Relaxed crystal structures

Bi7MnGa16S32 (I4), relaxed in r2SCAN:
{"group": "I4", "cell": {"a": 10.648, "c": 24.265}, "sites": [["Bi", "2a", 0, 0, 0], ["Bi", "2a", 0, 0, 0.1291], ["Bi", "2a", 0, 0, 0.498], ["Bi", "4b", 0, 0.5, 0.248], ["Bi", "4b", 0, 0.5, 0.3779], ["Mn", "2a", 0, 0, 0.6242], ["Ga", "8c", 0.2415, 0.2462, 0.6875], ["Ga", "8c", 0.2406, 0.2485, 0.5631], ["Ga", "8c", 0.2485, 0.2487, 0.8127], ["Ga", "8c", 0.2496, 0.7497, 0.9378], ["S", "8c", 0.0844, 0.2481, 0.7519], ["S", "8c", 0.084, 0.2531, 0.4983], ["S", "8c", 0.0853, 0.7747, 0.6249], ["S", "8c", 0.0879, 0.7519, 0.8755], ["S", "8c", 0.0894, 0.7513, 0.3748], ["S", "8c", 0.0906, 0.7473, 0.1256], ["S", "8c", 0.0934, 0.2509, 0.2488], ["S", "8c", 0.0935, 0.2515, 0.0024]]}

AgBi8Ga16S31 (P1), relaxed in r2SCAN:
{"group": "P1", "cell": {"a": 10.809, "b": 14.217, "c": 14.211, "alpha": 64.2, "beta": 67.91, "gamma": 111.97}, "sites": [["Bi", "1a", 0.25, 0.31, 0.81], ["Bi", "1a", 0.7516, 0.191, 0.692], ["Bi", "1a", 0.2505, 0.439, 0.9426], ["Bi", "1a", 0.7603, 0.066, 0.5559], ["Bi", "1a", 0.2505, 0.811, 0.3127], ["Bi", "1a", 0.7453, 0.6879, 0.191], ["Bi", "1a", 0.2497, 0.9418, 0.4435], ["Bi", "1a", 0.7455, 0.5529, 0.0695], ["Ga", "1a", 0.2615, 0.8734, 0.8689], ["Ga", "1a", 0.749, 0.6256, 0.6258], ["Ga", "1a", 0.7557, 0.8786, 0.8735], ["Ga", "1a", 0.2522, 0.6287, 0.6295], ["Ga", "1a", 0.2484, 0.5021, 0.5026], ["Ga", "1a", 0.752, 0.5008, 0.5011], ["Ga", "1a", 0.2644, 0.757, 0.7554], ["Ga", "1a", 0.7518, 0.7503, 0.7515], ["Ga", "1a", 0.2457, 0.3794, 0.3723], ["Ga", "1a", 0.751, 0.1292, 0.1233], ["Ga", "1a", 0.7351, 0.3693, 0.3821], ["Ga", "1a", 0.2448, 0.1212, 0.1281], ["Ga", "1a", 0.2484, -0.0046, 0.0006], ["Ga", "1a", 0.7492, 0.0019, 0.0007], ["Ga", "1a", 0.2432, 0.2508, 0.2512], ["Ga", "1a", 0.7418, 0.2499, 0.2521], ["Ag", "1a", 0.0685, 0.6125, 1.0173], ["S", "1a", 0.9137, 0.8488, 0.5278], ["S", "1a", 0.9076, 0.8098, 0.8167], ["S", "1a", 0.0979, 0.6931, 0.6952], ["S", "1a", 0.4274, 0.9863, 0.6411], ["S", "1a", 0.5853, 0.5263, 0.8502], ["S", "1a", 0.5997, 0.8221, 0.8053], ["S", "1a", 0.4176, 0.6903, 0.6884], ["S", "1a", 0.0936, 0.9304, 0.936], ["S", "1a", 0.9108, 0.5641, 0.564], ["S", "1a", 0.9136, 0.1018, 0.776], ["S", "1a", 0.0919, 0.4053, 0.726], ["S", "1a", 0.4129, 0.9352, 0.9376], ["S", "1a", 0.591, 0.5633, 0.5625], ["S", "1a", 0.5898, 0.7791, 0.0972], ["S", "1a", 0.4086, 0.7253, 0.4059], ["S", "1a", 0.0882, 0.1532, 0.4758], ["S", "1a", 0.9113, 0.3536, 0.0261], ["S", "1a", 0.9156, 0.3284, 0.2992], ["S", "1a", 0.0833, 0.183, 0.19], ["S", "1a", 0.3888, 0.4721, 0.1529], ["S", "1a", 0.588, 0.0281, 0.3479], ["S", "1a", 0.5708, 0.3023, 0.3244], ["S", "1a", 0.4025, 0.186, 0.191], ["S", "1a", 0.0853, 0.4395, 0.4419], ["S", "1a", 0.9105, 0.0657, 0.0618], ["S", "1a", 0.9036, 0.5949, 0.2773], ["S", "1a", 0.0888, 0.8986, 0.2245], ["S", "1a", 0.4064, 0.4398, 0.4359], ["S", "1a", 0.5894, 0.0646, 0.0629], ["S", "1a", 0.5881, 0.2761, 0.6028], ["S", "1a", 0.4049, 0.219, 0.9044]]}

Bi7CoGa16S32 (I4), relaxed in r2SCAN:
{"group": "I4", "cell": {"a": 10.617, "c": 24.286}, "sites": [["Bi", "2a", 0, 0, 0], ["Bi", "2a", 0, 0, 0.1292], ["Bi", "2a", 0, 0, 0.5073], ["Bi", "4b", 0, 0.5, 0.2479], ["Bi", "4b", 0, 0.5, 0.3775], ["Co", "2a", 0, 0, 0.6205], ["Ga", "8c", 0.2372, 0.2442, 0.6872], ["Ga", "8c", 0.2376, 0.2492, 0.5625], ["Ga", "8c", 0.2477, 0.2484, 0.8123], ["Ga", "8c", 0.2487, 0.249, 0.4373], ["S", "8c", 0.0819, 0.2471, 0.7522], ["S", "8c", 0.0818, 0.2537, 0.4973], ["S", "8c", 0.0844, 0.785, 0.6238], ["S", "8c", 0.0879, 0.7525, 0.8754], ["S", "8c", 0.0886, 0.752, 0.374], ["S", "8c", 0.0915, 0.7462, 0.1256], ["S", "8c", 0.0955, 0.2514, 0.2477], ["S", "8c", 0.0948, 0.2521, 0.0025]]}

Bi8CuGa16S31 (P1), relaxed in r2SCAN:
{"group": "P1", "cell": {"a": 10.827, "b": 14.082, "c": 14.349, "alpha": 64.45, "beta": 68.05, "gamma": 112.45}, "sites": [["Bi", "1a", 0.25, 0.31, 0.81], ["Bi", "1a", 0.728, 0.1753, 0.7057], ["Bi", "1a", 0.2663, 0.4479, 0.9343], ["Bi", "1a", 0.7355, 0.0508, 0.5712], ["Bi", "1a", 0.2437, 0.8089, 0.3143], ["Bi", "1a", 0.7367, 0.6857, 0.2011], ["Bi", "1a", 0.2493, 0.9446, 0.4403], ["Bi", "1a", 0.7285, 0.5471, 0.0838], ["Ga", "1a", 0.2123, 0.8307, 0.896], ["Ga", "1a", 0.7488, 0.6245, 0.6274], ["Ga", "1a", 0.739, 0.8674, 0.8862], ["Ga", "1a", 0.259, 0.6317, 0.6215], ["Ga", "1a", 0.2365, 0.493, 0.5099], ["Ga", "1a", 0.7448, 0.4978, 0.5054], ["Ga", "1a", 0.2717, 0.7597, 0.7414], ["Ga", "1a", 0.7487, 0.7459, 0.7579], ["Ga", "1a", 0.2304, 0.37, 0.3824], ["Ga", "1a", 0.7498, 0.1418, 0.117], ["Ga", "1a", 0.7254, 0.3619, 0.394], ["Ga", "1a", 0.2434, 0.1217, 0.1256], ["Ga", "1a", 0.2367, -0.0172, 0.0069], ["Ga", "1a", 0.7436, 0.0046, 0.0017], ["Ga", "1a", 0.2322, 0.2472, 0.2552], ["Ga", "1a", 0.7399, 0.2481, 0.2623], ["Cu", "1a", 0.0325, 0.595, 0.9783], ["S", "1a", 0.9103, 0.8479, 0.5349], ["S", "1a", 0.8978, 0.8035, 0.8275], ["S", "1a", 0.1011, 0.6943, 0.685], ["S", "1a", 0.4095, 0.9783, 0.6569], ["S", "1a", 0.586, 0.5196, 0.8513], ["S", "1a", 0.5829, 0.8041, 0.8207], ["S", "1a", 0.4303, 0.6978, 0.675], ["S", "1a", 0.0743, 0.9162, 0.9482], ["S", "1a", 0.9095, 0.5633, 0.5641], ["S", "1a", 0.8995, 0.0959, 0.7829], ["S", "1a", 0.0901, 0.4027, 0.7285], ["S", "1a", 0.3849, 0.911, 0.9492], ["S", "1a", 0.5892, 0.564, 0.5649], ["S", "1a", 0.5827, 0.7766, 0.1045], ["S", "1a", 0.4048, 0.7226, 0.404], ["S", "1a", 0.0742, 0.1442, 0.4784], ["S", "1a", 0.9207, 0.3742, 0.0325], ["S", "1a", 0.8956, 0.3083, 0.3268], ["S", "1a", 0.0854, 0.1879, 0.1826], ["S", "1a", 0.3796, 0.4701, 0.1622], ["S", "1a", 0.5898, 0.0311, 0.3406], ["S", "1a", 0.5648, 0.2969, 0.333], ["S", "1a", 0.3972, 0.1876, 0.1912], ["S", "1a", 0.0662, 0.426, 0.4562], ["S", "1a", 0.9073, 0.0761, 0.0591], ["S", "1a", 0.8943, 0.5909, 0.2866], ["S", "1a", 0.0823, 0.8943, 0.2267], ["S", "1a", 0.392, 0.4296, 0.4452], ["S", "1a", 0.5875, 0.072, 0.0596], ["S", "1a", 0.574, 0.2692, 0.6117], ["S", "1a", 0.3986, 0.2115, 0.9078]]}

Bi7Ga16MoS32 (I4), relaxed in r2SCAN:
{"group": "I4", "cell": {"a": 10.649, "c": 24.269}, "sites": [["Bi", "2a", 0, 0, 0], ["Bi", "2a", 0, 0, 0.1294], ["Bi", "2a", 0, 0, 0.5001], ["Bi", "4b", 0, 0.5, 0.2483], ["Bi", "4b", 0, 0.5, 0.3781], ["Ga", "8c", 0.2387, 0.2517, 0.5624], ["Ga", "8c", 0.2398, 0.2463, 0.6877], ["Ga", "8c", 0.2477, 0.2482, 0.8128], ["Ga", "8c", 0.2483, 0.2505, 0.4378], ["Mo", "2a", 0, 0, 0.6209], ["S", "8c", 0.0833, 0.2476, 0.752], ["S", "8c", 0.0831, 0.2556, 0.4981], ["S", "8c", 0.0859, 0.7778, 0.624], ["S", "8c", 0.0875, 0.7521, 0.8755], ["S", "8c", 0.0903, 0.7471, 0.1261], ["S", "8c", 0.0897, 0.7512, 0.3747], ["S", "8c", 0.0943, 0.251, 0.0025], ["S", "8c", 0.0947, 0.2515, 0.2486]]}

Bi7FeGa16S32 (I4), relaxed in r2SCAN:
{"group": "I4", "cell": {"a": 10.63, "c": 24.293}, "sites": [["Bi", "2a", 0, 0, 0], ["Bi", "2a", 0, 0, 0.129], ["Bi", "2a", 0, 0, 0.4928], ["Bi", "4b", 0, 0.5, 0.2477], ["Bi", "4b", 0, 0.5, 0.3774], ["Fe", "2a", 0, 0, 0.616], ["Ga", "8c", 0.2374, 0.2492, 0.562], ["Ga", "8c", 0.2384, 0.2453, 0.6871], ["Ga", "8c", 0.2476, 0.2481, 0.8121], ["Ga", "8c", 0.2491, 0.2509, 0.4371], ["S", "8c", 0.0826, 0.2474, 0.7517], ["S", "8c", 0.0826, 0.2545, 0.4969], ["S", "8c", 0.0846, 0.7817, 0.6239], ["S", "8c", 0.0871, 0.7526, 0.8748], ["S", "8c", 0.0897, 0.7514, 0.374], ["S", "8c", 0.0915, 0.7466, 0.1253], ["S", "8c", 0.0951, 0.2514, 0.2477], ["S", "8c", 0.0947, 0.2517, 0.0023]]}

Bi7FeGa16S32 (I4), relaxed in r2SCANh:
{"group": "I4", "cell": {"a": 10.628, "c": 24.278}, "sites": [["Bi", "2a", 0, 0, 0], ["Bi", "2a", 0, 0, 0.1287], ["Bi", "2a", 0, 0, 0.4928], ["Bi", "4b", 0, 0.5, 0.248], ["Bi", "4b", 0, 0.5, 0.3773], ["Fe", "2a", 0, 0, 0.618], ["Ga", "8c", 0.238, 0.2485, 0.5622], ["Ga", "8c", 0.2386, 0.2451, 0.6872], ["Ga", "8c", 0.2477, 0.2481, 0.8122], ["Ga", "8c", 0.2492, 0.7495, 0.9372], ["S", "8c", 0.0834, 0.2482, 0.7518], ["S", "8c", 0.0836, 0.2533, 0.4971], ["S", "8c", 0.0848, 0.7809, 0.6241], ["S", "8c", 0.0878, 0.752, 0.875], ["S", "8c", 0.0903, 0.7507, 0.3741], ["S", "8c", 0.0927, 0.7474, 0.1253], ["S", "8c", 0.0949, 0.251, 0.0023], ["S", "8c", 0.0955, 0.2522, 0.2478]]}

Bi7Ga16WS32 (I4), relaxed in r2SCAN:
{"group": "I4", "cell": {"a": 10.645, "c": 24.276}, "sites": [["Bi", "2a", 0, 0, 0], ["Bi", "2a", 0, 0, 0.1293], ["Bi", "2a", 0, 0, 0.4997], ["Bi", "4b", 0, 0.5, 0.2482], ["Bi", "4b", 0, 0.5, 0.378], ["Ga", "8c", 0.2377, 0.2522, 0.5621], ["Ga", "8c", 0.2387, 0.2462, 0.6875], ["Ga", "8c", 0.2474, 0.248, 0.8126], ["Ga", "8c", 0.2483, 0.2507, 0.4375], ["W", "2a", 0, 0, 0.6185], ["S", "8c", 0.0826, 0.2475, 0.7519], ["S", "8c", 0.0827, 0.2564, 0.4977], ["S", "8c", 0.0855, 0.781, 0.6236], ["S", "8c", 0.0872, 0.7523, 0.8753], ["S", "8c", 0.0904, 0.7469, 0.126], ["S", "8c", 0.0899, 0.7512, 0.3744], ["S", "8c", 0.0947, 0.251, 0.0025], ["S", "8c", 0.0953, 0.2518, 0.2482]]}

Bi7Ga16CrS32 (I4), relaxed in r2SCAN:
{"group": "I4", "cell": {"a": 10.623, "c": 24.278}, "sites": [["Bi", "2a", 0, 0, 0], ["Bi", "2a", 0, 0, 0.1291], ["Bi", "2a", 0, 0, 0.4985], ["Bi", "4b", 0, 0.5, 0.2477], ["Bi", "4b", 0, 0.5, 0.3775], ["Ga", "8c", 0.2364, 0.2503, 0.562], ["Ga", "8c", 0.2375, 0.2447, 0.687], ["Ga", "8c", 0.2474, 0.2479, 0.8122], ["Ga", "8c", 0.2485, 0.2504, 0.4371], ["Cr", "2a", 0, 0, 0.6207], ["S", "8c", 0.082, 0.247, 0.7517], ["S", "8c", 0.0817, 0.2555, 0.497], ["S", "8c", 0.0842, 0.783, 0.6234], ["S", "8c", 0.0871, 0.7527, 0.875], ["S", "8c", 0.0895, 0.7517, 0.3739], ["S", "8c", 0.0912, 0.7463, 0.1255], ["S", "8c", 0.0952, 0.2517, 0.0024], ["S", "8c", 0.0956, 0.2516, 0.2475]]}
